Relaxed structures from a DFT study of interstitial H in amorphous In-Zn oxide (In:Zn = 1:2)

They can include metastable forms and reference structures, such as a clean host or a free molecule. Learned potentials proposed many of the starting structures, and made any amorphous part.

A periodic cell (HIn24O84Zn48, charge +1), relaxed in r2SCAN:
157
Lattice="12.4766 0 0 0 12.4766 0 0 0 12.4766" pbc="T T T"
O 9.526 9.135 0.135
O 8.705 0.618 0.207
O 2.756 9.861 0.173
O 11.229 11.427 0.166
In 0.782 10.575 0.523
O 11.926 6.467 0.677
In 6.65 12.457 0.679
In 7.337 9.168 0.795
O 11.695 2.185 0.857
Zn 10.522 5.158 1.039
O 9.214 6.532 0.968
Zn 9.395 2.31 1.146
O 5.214 9.296 1.247
O 1.614 4.375 1.279
In 7.389 5.631 1.349
O 4.459 12.228 1.331
Zn 10.748 7.999 1.368
In 9.695 11.624 1.542
O 4.466 3.02 1.634
O 0.105 8.943 1.64
In 3.547 5.034 1.697
O 2.905 7.097 1.723
Zn 0.905 7.06 1.85
Zn 3.72 10.476 1.815
O 8.1 3.693 2.01
O 5.462 5.84 1.979
O 7.785 10.916 1.962
In 0.076 3.497 2.224
O 0.951 11.736 2.416
O 9.932 1.035 2.637
O 6.698 1.082 2.587
Zn 6.227 3.016 2.569
In 4.954 7.747 2.608
O 7.171 8.136 2.774
O 10.92 4.575 2.875
Zn 3.082 2.386 3.105
In 11.918 0.454 3.219
Zn 5.179 0.069 3.267
O 1.018 2.054 3.345
O 10.633 7.91 3.352
O 10.77 11.015 3.364
Zn 12.036 9.47 3.463
O 3.199 9.93 3.611
Zn 7.216 9.988 3.642
Zn 8.241 1.062 3.729
Zn 9.018 4.097 3.696
O 3.163 4.262 3.737
O 0.88 6.791 3.788
Zn 8.753 7.611 3.865
Zn 2.147 11.647 3.931
O 3.526 0.721 4.018
O 6.33 4.038 4.18
In 11.335 6.19 4.436
O 4.18 7.032 4.376
Zn 2.246 8.247 4.397
O 5.909 11.092 4.465
Zn 4.811 5.049 4.574
Zn 1.757 5.248 4.563
O 9.137 5.816 4.656
O 8.71 2.633 4.923
Zn 9.633 10.801 4.949
O 8.458 9.238 4.967
O 0.651 9.39 5.105
Zn 0.662 2.529 5.223
Zn 4.417 10.144 5.217
O 11.722 1.088 5.279
O 0.001 4.408 5.255
O 8.495 12.36 5.292
Zn 6.815 2.976 5.683
Zn 9.853 1.361 5.795
O 1.735 12.011 5.877
O 5.802 1.399 6.048
In 3.748 0.954 6.13
O 2.3 2.546 6.293
O 2.315 5.976 6.269
O 3.363 8.902 6.267
Zn 8.527 5.314 6.428
Zn 4.277 6.928 6.358
O 11.422 7.108 6.419
Zn 11.573 9.028 6.391
In 6.672 12.019 6.471
Zn 12.276 12.097 6.458
O 4.745 4.961 6.639
O 10.812 10.8 6.574
Zn 7.688 8.755 6.658
O 4.513 11.488 6.75
In 1.852 10.197 6.932
Zn 2.97 4.26 7.011
Zn 11.77 4.261 7.028
O 5.901 7.935 7.214
O 7.38 3.95 7.312
In 0.99 7.013 7.381
O 8.578 7.087 7.402
O 7.844 10.538 7.519
O 9.98 4.484 7.601
O 9.746 1.1 7.723
Zn 1.477 1.477 7.84
O 0.443 8.956 7.933
Zn 9.533 11.551 7.891
O 0.053 2.797 8.135
Zn 8.866 2.891 8.061
Zn 4.327 8.718 8.191
Zn 5.704 4.382 8.258
O 0.264 0.006 8.382
O 3.306 1.078 8.359
O 12.332 5.711 8.541
In 10.317 6.476 8.502
O 2.804 7.554 8.568
Zn 11.349 1.364 8.795
O 6.377 12.368 8.819
In 7.026 7.107 8.867
In 4.277 11.717 8.868
O 2.696 4.319 9.012
O 2.456 10.56 8.966
Zn 0.772 4.169 9.299
O 5.474 5.931 9.54
O 5.22 9.841 9.455
Zn 3.509 2.569 9.566
O 5.386 3.084 9.69
Zn 1.417 8.805 9.732
In 7.287 10.547 9.662
Zn 6.51 1.515 9.769
O 8.358 2.263 9.889
O 8.597 5.8 9.933
O 8.017 8.602 9.92
O 9.402 11.346 9.918
In 3.302 6.173 10.039
Zn 1.082 11.611 9.961
O 10.816 7.564 10.356
O 11.112 1.432 10.684
Zn 9.288 0.696 10.832
O 0.223 9.996 10.821
In 8.18 4.031 10.91
O 1.573 7.228 10.964
In 10.65 9.983 11.005
O 4.216 11.947 11.008
O 0.288 4.417 11.125
H 4.991 0.076 11.198
Zn 12.308 6.47 11.242
O 4.268 7.745 11.305
In 8.95 7.339 11.404
O 3.032 2.263 11.484
Zn 11.416 3.151 11.537
Zn 5.555 6.27 11.587
In 4.684 9.808 11.556
O 5.986 1.297 11.692
O 6.696 10.67 11.796
O 1.358 12.345 11.808
Zn 1.966 3.833 11.948
O 3.738 4.976 11.877
In 4.98 3.122 11.988
O 6.593 4.537 12.104
Zn 12.142 0.679 12.201
O 9.759 3.826 12.253
O 7.015 7.308 12.33
Zn 3.136 0.466 12.392
Zn 2.677 7.874 12.458

A periodic cell (HIn24O84Zn48, charge +1), relaxed in HSE06:
157
Lattice="12.4766 0 0 0 12.4766 0 0 0 12.4766" pbc="T T T"
O 9.53 9.12 0.1
O 8.696 0.624 0.22
O 2.749 9.861 0.172
O 11.215 11.445 0.209
In 0.783 10.584 0.538
O 11.946 6.455 0.69
In 6.643 12.453 0.679
O 11.684 2.208 0.849
In 7.332 9.158 0.783
O 9.211 6.532 0.933
Zn 10.517 5.167 1.047
Zn 9.397 2.323 1.144
O 5.211 9.264 1.246
O 1.646 4.3 1.294
In 7.398 5.628 1.312
O 4.471 12.208 1.337
Zn 10.753 7.986 1.351
O 4.476 3.027 1.622
O 0.1 8.958 1.631
In 9.679 11.659 1.572
In 3.553 5.026 1.689
O 2.904 7.075 1.708
Zn 3.73 10.453 1.812
O 5.474 5.834 1.93
Zn 0.907 7.082 1.867
O 7.789 10.902 1.94
O 8.111 3.717 2.008
In 0.074 3.489 2.22
O 0.923 11.74 2.436
O 9.943 1.047 2.646
O 6.703 1.076 2.581
Zn 6.236 3.018 2.557
In 4.978 7.715 2.596
O 7.181 8.135 2.756
O 10.941 4.58 2.871
Zn 3.069 2.401 3.108
In 11.906 0.447 3.248
Zn 5.177 0.072 3.267
O 0.992 2.049 3.345
O 10.637 7.9 3.339
O 10.742 11.027 3.374
Zn 12.012 9.483 3.451
O 3.187 9.955 3.615
Zn 7.209 9.982 3.628
Zn 8.238 1.073 3.737
Zn 9.024 4.101 3.702
O 3.165 4.275 3.727
O 0.886 6.821 3.802
Zn 8.76 7.614 3.865
Zn 2.14 11.664 3.943
O 3.528 0.735 4.027
O 6.325 4.018 4.177
In 11.343 6.199 4.436
O 4.244 7.026 4.371
Zn 2.218 8.298 4.412
O 5.909 11.086 4.466
Zn 4.818 5.039 4.58
Zn 1.763 5.27 4.557
O 9.153 5.818 4.657
O 8.718 2.633 4.926
O 8.442 9.235 4.966
Zn 9.617 10.8 4.973
O 0.625 9.43 5.101
Zn 0.665 2.532 5.221
O 0.006 4.411 5.244
Zn 4.407 10.149 5.214
O 11.722 1.077 5.289
O 8.484 12.364 5.3
Zn 6.815 2.971 5.686
Zn 9.849 1.354 5.805
O 1.732 12.001 5.902
In 3.759 0.956 6.134
O 5.804 1.387 6.059
O 2.313 2.536 6.286
O 2.32 5.979 6.265
O 3.344 8.9 6.252
Zn 8.539 5.322 6.434
Zn 4.284 6.927 6.351
O 11.44 7.106 6.41
Zn 11.589 9.028 6.4
In 6.662 12.012 6.465
Zn 12.265 12.08 6.468
O 4.745 4.955 6.639
O 10.795 10.791 6.595
Zn 7.696 8.758 6.671
O 4.51 11.49 6.753
In 1.867 10.198 6.947
Zn 2.97 4.263 7.012
Zn 11.781 4.269 7.023
O 5.902 7.937 7.231
O 7.382 3.954 7.306
In 1.001 7.009 7.376
O 8.588 7.087 7.415
O 7.827 10.552 7.522
O 9.987 4.485 7.607
O 9.749 1.11 7.734
Zn 1.481 1.458 7.822
O 0.468 8.947 7.923
Zn 9.516 11.562 7.902
O 0.068 2.793 8.12
Zn 8.86 2.9 8.067
Zn 4.331 8.705 8.211
Zn 5.709 4.387 8.261
O 0.263 0.004 8.387
O 3.31 1.073 8.357
O 12.348 5.696 8.501
In 10.323 6.45 8.503
O 2.813 7.537 8.56
Zn 11.365 1.373 8.796
O 6.365 12.361 8.836
In 7.032 7.104 8.865
In 4.274 11.719 8.868
O 2.706 4.319 9.014
O 2.454 10.56 8.972
Zn 0.782 4.17 9.286
O 5.476 5.944 9.535
O 5.207 9.854 9.463
Zn 3.52 2.568 9.565
O 5.389 3.085 9.694
Zn 1.384 8.8 9.739
In 7.268 10.543 9.662
Zn 6.506 1.513 9.784
O 8.348 2.282 9.898
O 8.563 5.796 9.927
O 8.004 8.608 9.904
O 9.375 11.362 9.935
In 3.307 6.175 10.035
Zn 1.073 11.602 9.967
O 10.818 7.458 10.338
O 11.113 1.429 10.685
Zn 9.28 0.725 10.841
O 0.178 10.006 10.828
In 8.18 4.044 10.91
O 1.577 7.228 10.954
O 4.218 11.939 11.007
O 0.303 4.396 11.113
In 10.626 10.079 11.059
H 4.99 0.062 11.198
Zn 12.319 6.447 11.253
O 4.273 7.754 11.29
In 8.959 7.347 11.371
O 3.048 2.257 11.481
Zn 11.409 3.155 11.532
Zn 5.558 6.273 11.58
In 4.68 9.806 11.557
O 5.975 1.29 11.705
O 6.682 10.659 11.801
O 1.345 12.337 11.826
Zn 1.978 3.827 11.946
O 3.74 4.978 11.865
In 4.981 3.121 11.985
O 6.595 4.524 12.095
Zn 12.135 0.688 12.217
O 9.756 3.839 12.24
O 7.03 7.311 12.307
Zn 3.14 0.46 12.38
Zn 2.694 7.869 12.449

A periodic cell (In24O84Zn48), relaxed in r2SCAN:
156
Lattice="12.4766 0 0 0 12.4766 0 0 0 12.4766" pbc="T T T"
O 9.54 9.132 0.122
O 8.722 0.591 0.207
O 2.721 9.838 0.241
O 11.239 11.445 0.194
In 0.785 10.592 0.54
In 6.593 0.002 0.598
O 11.925 6.445 0.692
O 11.686 2.197 0.849
In 7.335 9.196 0.791
Zn 10.499 5.145 1.035
O 9.214 6.538 0.973
Zn 9.353 2.301 1.134
O 5.213 9.302 1.237
O 1.614 4.345 1.283
O 4.502 12.235 1.335
In 7.372 5.673 1.359
Zn 10.742 7.994 1.367
O 4.45 3.043 1.646
O 0.08 8.947 1.64
In 9.677 11.637 1.551
In 3.53 5.047 1.708
O 2.889 7.099 1.727
Zn 3.736 10.498 1.812
Zn 0.894 7.08 1.857
O 8.087 3.718 1.995
O 5.446 5.857 1.999
O 7.778 10.917 1.975
In 0.063 3.494 2.228
Zn 6.228 3.01 2.548
O 0.931 11.714 2.452
O 6.71 1.087 2.574
O 9.929 1.051 2.644
In 4.938 7.771 2.609
O 7.165 8.133 2.775
O 10.908 4.575 2.875
Zn 3.085 2.381 3.094
In 11.908 0.453 3.227
Zn 5.203 0.072 3.264
O 1.014 2.047 3.342
O 10.627 7.912 3.355
O 10.753 11.021 3.373
Zn 12.03 9.484 3.462
O 3.219 9.934 3.615
Zn 7.212 9.994 3.643
Zn 8.23 1.058 3.732
Zn 9 4.099 3.687
O 3.154 4.26 3.745
O 0.875 6.793 3.792
Zn 8.747 7.615 3.861
Zn 2.163 11.649 3.933
O 3.538 0.719 4.02
O 6.327 4.035 4.168
In 11.327 6.189 4.43
O 4.169 7.035 4.374
Zn 2.252 8.252 4.402
O 5.915 11.098 4.486
Zn 4.81 5.051 4.56
Zn 1.747 5.247 4.561
O 9.127 5.817 4.648
O 8.707 2.637 4.92
O 8.456 9.238 4.968
Zn 9.623 10.806 4.96
O 0.651 9.391 5.102
Zn 0.674 2.52 5.221
O 12.473 4.395 5.244
Zn 4.424 10.157 5.238
O 11.725 1.086 5.286
O 8.493 12.368 5.303
Zn 6.806 2.975 5.675
Zn 9.852 1.371 5.795
O 1.742 12.009 5.878
O 5.801 1.397 6.041
In 3.751 0.934 6.143
O 2.305 2.537 6.294
O 2.314 5.968 6.264
O 3.36 8.902 6.26
Zn 8.524 5.312 6.421
Zn 4.277 6.921 6.357
O 11.423 7.1 6.406
Zn 11.569 9.019 6.387
In 6.674 12.028 6.506
Zn 12.281 12.098 6.468
O 4.747 4.955 6.629
O 10.818 10.796 6.574
Zn 7.688 8.751 6.656
O 4.524 11.484 6.793
In 1.848 10.193 6.935
Zn 11.775 4.247 7.021
Zn 2.974 4.254 7.005
O 5.906 7.919 7.19
O 7.379 3.952 7.296
In 0.986 7.004 7.377
O 8.584 7.077 7.401
O 7.859 10.531 7.517
O 9.979 4.47 7.586
O 9.76 1.097 7.718
Zn 1.486 1.47 7.851
O 0.431 8.942 7.928
Zn 9.539 11.554 7.891
O 0.057 2.785 8.133
Zn 8.855 2.888 8.065
Zn 4.325 8.725 8.176
Zn 5.71 4.384 8.252
O 3.313 1.077 8.358
O 0.279 12.47 8.391
O 12.334 5.68 8.512
In 10.306 6.437 8.517
O 2.805 7.543 8.553
Zn 11.358 1.349 8.799
O 6.421 12.383 8.822
In 7.027 7.116 8.862
O 2.456 10.524 8.948
In 4.301 11.723 8.943
O 2.7 4.322 9.004
Zn 0.781 4.158 9.298
O 5.275 9.801 9.418
Zn 3.535 2.575 9.549
O 5.462 5.949 9.527
O 5.405 3.093 9.683
Zn 1.406 8.805 9.726
In 7.298 10.543 9.664
Zn 6.475 1.471 9.872
O 8.362 2.264 9.87
O 8.56 5.773 9.94
O 8.056 8.598 9.9
O 9.412 11.362 9.915
In 3.297 6.18 10.039
Zn 1.137 11.604 9.979
O 10.825 7.482 10.356
O 11.113 1.432 10.683
Zn 9.277 0.719 10.828
O 0.216 9.997 10.825
In 8.107 3.997 10.929
O 1.567 7.229 10.958
In 10.652 10.041 11.036
O 4.2 11.825 10.994
O 0.283 4.402 11.121
Zn 12.313 6.448 11.258
O 4.257 7.778 11.3
In 8.958 7.331 11.395
O 3.056 2.275 11.458
Zn 11.387 3.157 11.533
In 4.661 9.859 11.532
Zn 5.564 6.339 11.565
O 6.243 1.587 11.813
O 6.739 10.676 11.789
O 1.365 12.358 11.81
Zn 1.959 3.814 11.949
O 3.697 5 11.88
In 4.964 3.187 11.999
O 6.56 4.635 12.105
Zn 3.251 0.426 12.231
Zn 12.16 0.696 12.2
O 9.727 3.82 12.245
O 7.028 7.347 12.329
Zn 2.672 7.881 12.458

A periodic cell (In24O84Zn48), relaxed in HSE06:
156
Lattice="12.4766 0 0 0 12.4766 0 0 0 12.4766" pbc="T T T"
O 9.546 9.124 0.086
O 8.714 0.603 0.222
O 2.708 9.834 0.245
O 11.227 11.47 0.244
In 0.787 10.604 0.559
In 6.588 12.474 0.603
O 11.945 6.438 0.701
O 11.67 2.225 0.844
In 7.326 9.185 0.778
O 9.211 6.545 0.941
Zn 10.495 5.159 1.042
Zn 9.362 2.318 1.134
O 5.209 9.268 1.237
O 1.644 4.275 1.297
In 7.384 5.67 1.321
Zn 10.748 7.987 1.348
O 4.515 12.211 1.343
O 4.461 3.05 1.635
O 0.073 8.962 1.633
In 9.659 11.674 1.585
In 3.537 5.038 1.698
O 2.888 7.075 1.711
Zn 3.744 10.47 1.809
Zn 0.896 7.103 1.871
O 8.1 3.741 1.994
O 5.459 5.85 1.95
O 7.784 10.9 1.955
In 0.062 3.489 2.225
Zn 6.238 3.013 2.539
O 0.907 11.722 2.472
O 6.716 1.083 2.574
In 4.962 7.736 2.598
O 9.94 1.063 2.658
O 7.173 8.13 2.758
O 10.929 4.582 2.87
Zn 3.076 2.395 3.093
Zn 5.2 0.073 3.266
In 11.896 0.447 3.257
O 0.987 2.043 3.341
O 10.631 7.902 3.342
O 10.728 11.033 3.387
Zn 12.006 9.495 3.452
O 3.206 9.958 3.621
Zn 7.207 9.986 3.63
Zn 8.227 1.07 3.746
Zn 9.003 4.103 3.695
O 3.156 4.272 3.733
O 0.881 6.82 3.802
Zn 8.754 7.618 3.859
Zn 2.155 11.664 3.946
O 3.538 0.733 4.03
O 6.324 4.017 4.166
In 11.336 6.196 4.427
O 4.224 7.029 4.367
Zn 2.231 8.296 4.414
O 5.917 11.091 4.487
Zn 4.815 5.039 4.566
Zn 1.753 5.266 4.552
O 9.143 5.819 4.649
O 8.715 2.638 4.926
O 8.443 9.235 4.966
Zn 9.608 10.805 4.986
O 0.628 9.424 5.1
Zn 0.679 2.52 5.219
O 0.002 4.396 5.23
Zn 4.415 10.163 5.234
O 11.726 1.075 5.299
O 8.483 12.372 5.315
Zn 6.804 2.973 5.679
Zn 9.85 1.363 5.805
O 1.737 11.996 5.904
In 3.763 0.936 6.147
O 5.803 1.385 6.051
O 3.344 8.899 6.245
O 2.317 2.526 6.288
O 2.315 5.967 6.258
Zn 8.535 5.319 6.426
Zn 4.28 6.919 6.351
O 11.442 7.093 6.394
Zn 11.585 9.015 6.395
In 6.662 12.021 6.505
Zn 12.27 12.08 6.481
O 4.746 4.949 6.628
O 10.802 10.785 6.597
Zn 7.696 8.754 6.668
O 4.519 11.486 6.794
In 1.862 10.189 6.947
Zn 2.973 4.256 7.005
Zn 11.784 4.252 7.012
O 5.909 7.92 7.204
O 7.38 3.957 7.292
In 0.998 6.995 7.373
O 8.596 7.077 7.412
O 7.845 10.546 7.521
O 9.986 4.467 7.59
O 9.763 1.107 7.731
Zn 1.491 1.45 7.833
O 0.456 8.927 7.918
Zn 9.522 11.566 7.903
O 0.072 2.781 8.117
Zn 8.847 2.894 8.07
Zn 4.331 8.711 8.193
Zn 5.713 4.392 8.255
O 3.317 1.071 8.357
O 0.278 12.469 8.4
O 12.349 5.665 8.475
In 10.311 6.407 8.516
O 2.822 7.517 8.535
Zn 11.373 1.359 8.802
O 6.406 12.376 8.835
In 7.034 7.117 8.861
In 4.295 11.72 8.942
O 2.71 4.321 9.004
O 2.448 10.516 8.952
Zn 0.791 4.158 9.281
O 5.266 9.811 9.421
Zn 3.546 2.573 9.549
O 5.467 5.963 9.523
O 5.407 3.097 9.684
Zn 1.369 8.806 9.734
In 7.279 10.542 9.666
Zn 6.468 1.475 9.878
O 8.35 2.286 9.882
O 8.53 5.778 9.929
O 8.046 8.606 9.884
O 9.383 11.385 9.934
In 3.305 6.181 10.032
Zn 1.132 11.598 9.99
O 10.827 7.367 10.341
O 11.112 1.431 10.688
Zn 9.265 0.753 10.84
O 0.168 10.012 10.832
In 8.116 4.02 10.923
O 1.573 7.233 10.943
O 4.166 11.797 10.985
O 0.303 4.379 11.108
In 10.628 10.15 11.092
Zn 12.329 6.421 11.264
O 4.262 7.787 11.284
In 8.969 7.346 11.363
O 3.075 2.269 11.457
Zn 11.382 3.165 11.527
In 4.654 9.857 11.529
Zn 5.567 6.34 11.559
O 6.207 1.558 11.816
O 6.722 10.669 11.794
O 1.35 12.353 11.831
Zn 1.975 3.806 11.948
O 3.704 5 11.867
In 4.97 3.186 11.995
O 6.567 4.62 12.095
Zn 3.255 0.421 12.222
Zn 12.153 0.711 12.22
O 9.727 3.84 12.231
O 7.044 7.349 12.305
Zn 2.689 7.877 12.449

A periodic cell (HIn24O84Zn48, charge +1), relaxed in r2SCAN:
157
Lattice="12.4766 0 0 0 12.4766 0 0 0 12.4766" pbc="T T T"
O 9.569 9.161 0.088
O 8.726 0.641 0.238
O 2.706 9.834 0.234
O 11.257 11.576 0.359
In 6.61 0.033 0.606
In 0.792 10.622 0.608
O 11.962 6.413 0.735
O 9.246 6.58 0.848
In 7.373 9.189 0.779
O 11.757 2.21 0.883
Zn 10.471 5.149 1.052
Zn 9.302 2.364 1.169
O 5.228 9.29 1.237
O 1.633 4.376 1.258
In 7.385 5.759 1.279
Zn 10.768 7.99 1.336
O 4.524 12.19 1.299
O 4.469 3.075 1.606
O 2.897 7.126 1.648
In 3.553 5.071 1.694
O 0.064 8.968 1.657
In 9.634 11.753 1.662
O 5.443 5.944 1.839
Zn 3.716 10.476 1.825
Zn 0.931 7.131 1.865
O 8.066 3.802 1.98
O 7.765 10.926 1.971
In 0.084 3.557 2.253
Zn 6.216 3.059 2.543
O 0.95 11.769 2.455
O 6.7 1.117 2.576
O 9.918 1.161 2.688
In 4.934 7.78 2.652
O 7.219 8.108 2.705
O 10.886 4.591 2.868
Zn 3.124 2.424 3.113
Zn 5.211 0.045 3.249
In 11.93 0.53 3.183
O 1.051 2.091 3.328
O 10.627 7.893 3.323
O 10.747 11.099 3.39
Zn 11.924 9.506 3.463
O 3.149 9.945 3.588
Zn 7.212 9.968 3.628
Zn 8.956 4.122 3.692
O 3.224 4.312 3.726
Zn 8.193 1.121 3.769
O 0.884 6.862 3.808
Zn 8.753 7.609 3.84
Zn 2.159 11.684 3.949
O 3.551 0.725 3.988
O 6.33 4.033 4.185
In 11.323 6.184 4.428
Zn 2.037 8.413 4.42
O 5.875 11.031 4.45
Zn 1.76 5.256 4.48
O 4.476 7.055 4.497
O 9.124 5.834 4.646
Zn 4.898 5.147 4.656
O 8.503 9.255 4.925
O 8.715 2.669 4.95
Zn 9.639 10.845 4.977
O 0.476 9.519 5.144
Zn 0.719 2.503 5.218
O 12.474 4.376 5.152
Zn 4.374 10.072 5.233
O 11.761 1.067 5.271
O 8.493 12.391 5.295
Zn 6.792 2.96 5.689
Zn 9.896 1.394 5.771
O 1.778 11.989 5.915
O 5.813 1.361 6.006
In 3.774 0.89 6.113
O 3.126 8.835 6.082
O 2.272 5.87 6.2
O 2.349 2.5 6.269
Zn 8.499 5.278 6.389
O 11.413 7.083 6.42
Zn 11.516 9.004 6.446
In 6.674 11.984 6.446
Zn 12.284 12.033 6.416
Zn 4.098 7.045 6.531
O 10.782 10.789 6.624
O 4.76 5.054 6.696
Zn 7.933 8.771 6.677
O 4.549 11.42 6.751
Zn 3.023 4.216 6.95
Zn 11.803 4.157 6.942
In 1.833 10.168 7.008
O 6.007 8.138 7.212
O 7.378 3.941 7.302
In 1.019 6.939 7.345
O 8.579 7.039 7.388
O 10 4.424 7.499
O 7.882 10.549 7.51
O 9.8 1.115 7.702
H 5.65 8.894 7.724
Zn 1.506 1.352 7.79
Zn 9.507 11.625 7.883
O 0.062 2.664 8.044
Zn 8.875 2.873 8.026
O 0.417 8.844 7.991
O 3.336 1.012 8.325
Zn 5.723 4.403 8.26
O 2.996 7.258 8.34
O 12.387 5.548 8.415
In 10.358 6.338 8.435
O 0.327 12.336 8.392
Zn 11.41 1.238 8.806
O 6.445 12.397 8.796
In 7.077 7.152 8.9
In 4.375 11.702 8.89
O 2.698 4.188 8.957
O 2.566 10.447 8.962
Zn 0.78 4.014 9.227
Zn 3.636 8.78 9.259
O 5.321 9.76 9.378
Zn 3.56 2.483 9.53
O 5.517 5.983 9.536
O 5.4 3.102 9.675
In 7.307 10.572 9.661
Zn 6.49 1.492 9.842
O 8.199 8.663 9.81
O 8.363 2.335 9.851
O 8.649 5.823 9.91
Zn 0.303 8.415 9.914
O 9.316 11.53 9.925
In 3.269 5.994 9.965
Zn 1.192 11.445 9.994
O 11.037 7.302 10.268
O 11.139 1.375 10.691
Zn 9.233 0.869 10.855
In 8.139 4.073 10.901
O 1.523 7.139 10.852
O 0.019 10.046 10.879
O 4.22 11.828 10.947
O 0.343 4.237 11.075
O 4.166 7.91 11.105
In 10.512 10.441 11.207
In 9.084 7.414 11.305
Zn 12.389 6.152 11.361
O 3.112 2.243 11.457
Zn 5.52 6.413 11.542
Zn 11.375 3.099 11.557
In 4.722 9.95 11.645
O 6.264 1.583 11.785
O 3.726 5.029 11.829
O 6.786 10.697 11.792
O 1.395 12.303 11.792
In 5.013 3.209 11.969
Zn 1.995 3.71 11.987
O 6.58 4.678 12.058
Zn 3.282 0.407 12.219
Zn 12.261 0.743 12.222
O 9.74 3.815 12.242
O 7.056 7.412 12.179
Zn 2.625 7.891 12.349

A periodic cell (HIn24O84Zn48, charge +1), relaxed in HSE06:
157
Lattice="12.4766 0 0 0 12.4766 0 0 0 12.4766" pbc="T T T"
O 9.562 9.146 0.068
O 8.716 0.645 0.24
O 2.693 9.833 0.243
O 11.238 11.563 0.362
In 6.606 0.028 0.609
In 0.789 10.63 0.619
O 11.965 6.414 0.726
O 9.234 6.572 0.829
In 7.364 9.182 0.772
O 11.754 2.218 0.864
Zn 10.47 5.159 1.062
Zn 9.307 2.366 1.162
O 5.222 9.263 1.234
O 1.651 4.336 1.269
In 7.388 5.74 1.25
Zn 10.769 7.985 1.325
O 4.536 12.169 1.302
O 4.476 3.089 1.597
O 2.894 7.107 1.637
O 0.06 8.977 1.647
In 3.556 5.068 1.69
In 9.627 11.765 1.662
O 5.453 5.931 1.814
Zn 3.722 10.453 1.824
Zn 0.926 7.137 1.871
O 8.078 3.814 1.981
O 7.777 10.916 1.951
In 0.085 3.536 2.233
Zn 6.222 3.058 2.54
O 0.923 11.774 2.468
O 6.705 1.112 2.574
In 4.966 7.75 2.64
O 9.93 1.156 2.683
O 7.224 8.115 2.698
O 10.917 4.589 2.863
Zn 3.114 2.439 3.12
Zn 5.209 0.045 3.247
In 11.914 0.516 3.212
O 1.025 2.086 3.33
O 10.629 7.88 3.313
Zn 11.905 9.511 3.45
O 10.722 11.101 3.391
O 3.14 9.975 3.596
Zn 7.217 9.97 3.619
Zn 8.967 4.121 3.697
O 3.22 4.328 3.717
Zn 8.198 1.12 3.769
O 0.881 6.873 3.809
Zn 8.758 7.611 3.842
O 3.556 0.741 3.998
Zn 2.154 11.706 3.953
O 6.325 4.019 4.185
In 11.33 6.186 4.427
Zn 2.021 8.445 4.417
Zn 1.758 5.272 4.483
O 4.524 7.064 4.489
O 5.882 11.03 4.451
O 9.142 5.831 4.648
Zn 4.901 5.141 4.661
O 8.723 2.663 4.947
O 8.495 9.249 4.929
Zn 9.629 10.842 4.993
O 0.462 9.535 5.133
Zn 0.712 2.508 5.217
O 12.474 4.382 5.164
Zn 4.37 10.082 5.228
O 11.755 1.057 5.28
O 8.484 12.389 5.299
Zn 6.799 2.959 5.69
Zn 9.886 1.38 5.783
O 1.769 11.977 5.932
O 5.819 1.357 6.022
In 3.788 0.898 6.117
O 3.122 8.835 6.076
O 2.27 5.876 6.204
O 2.357 2.49 6.259
Zn 8.52 5.291 6.402
O 11.428 7.075 6.416
Zn 11.537 9 6.448
In 6.667 11.982 6.444
Zn 12.274 12.02 6.426
Zn 4.095 7.04 6.522
O 10.771 10.779 6.637
O 4.753 5.045 6.696
Zn 7.919 8.782 6.685
O 4.549 11.433 6.746
Zn 3.016 4.216 6.952
Zn 11.804 4.175 6.955
In 1.848 10.164 7.005
O 6.019 8.141 7.243
O 7.384 3.948 7.296
In 1.027 6.936 7.349
O 8.596 7.05 7.405
O 10.005 4.436 7.526
O 7.869 10.566 7.514
O 9.798 1.121 7.715
Zn 1.513 1.337 7.773
H 5.665 8.886 7.768
Zn 9.5 11.626 7.898
O 0.08 2.672 8.036
Zn 8.87 2.882 8.039
O 0.439 8.837 7.98
O 3.343 1.013 8.323
Zn 5.729 4.407 8.259
O 2.999 7.255 8.342
O 12.392 5.564 8.42
In 10.365 6.344 8.439
O 0.324 12.344 8.394
Zn 11.424 1.256 8.801
O 6.434 12.392 8.816
In 7.089 7.148 8.902
O 2.565 10.45 8.947
In 4.373 11.702 8.886
O 2.702 4.196 8.961
Zn 0.786 4.025 9.222
Zn 3.633 8.785 9.256
O 5.317 9.77 9.363
Zn 3.567 2.487 9.531
O 5.529 5.993 9.533
O 5.399 3.105 9.676
In 7.291 10.572 9.664
O 8.174 8.663 9.819
Zn 6.486 1.498 9.852
O 8.355 2.348 9.867
O 8.65 5.828 9.917
Zn 0.292 8.417 9.912
O 9.306 11.515 9.942
In 3.277 5.998 9.957
Zn 1.185 11.436 9.994
O 11.026 7.302 10.259
O 11.135 1.381 10.685
O 1.529 7.142 10.841
Zn 9.235 0.867 10.854
In 8.159 4.084 10.904
O 12.472 10.049 10.869
O 4.186 11.796 10.935
O 0.35 4.236 11.071
O 4.17 7.928 11.096
In 10.503 10.436 11.215
In 9.075 7.417 11.299
Zn 12.401 6.155 11.355
O 3.123 2.245 11.457
Zn 5.52 6.41 11.536
Zn 11.378 3.102 11.552
In 4.718 9.95 11.646
O 6.227 1.559 11.792
O 3.737 5.037 11.813
O 6.767 10.688 11.796
O 1.379 12.293 11.804
In 5.015 3.207 11.966
Zn 2.005 3.717 11.981
O 6.591 4.658 12.046
Zn 3.281 0.4 12.203
Zn 12.236 0.729 12.22
O 9.745 3.824 12.238
O 7.056 7.407 12.181
Zn 2.638 7.892 12.344
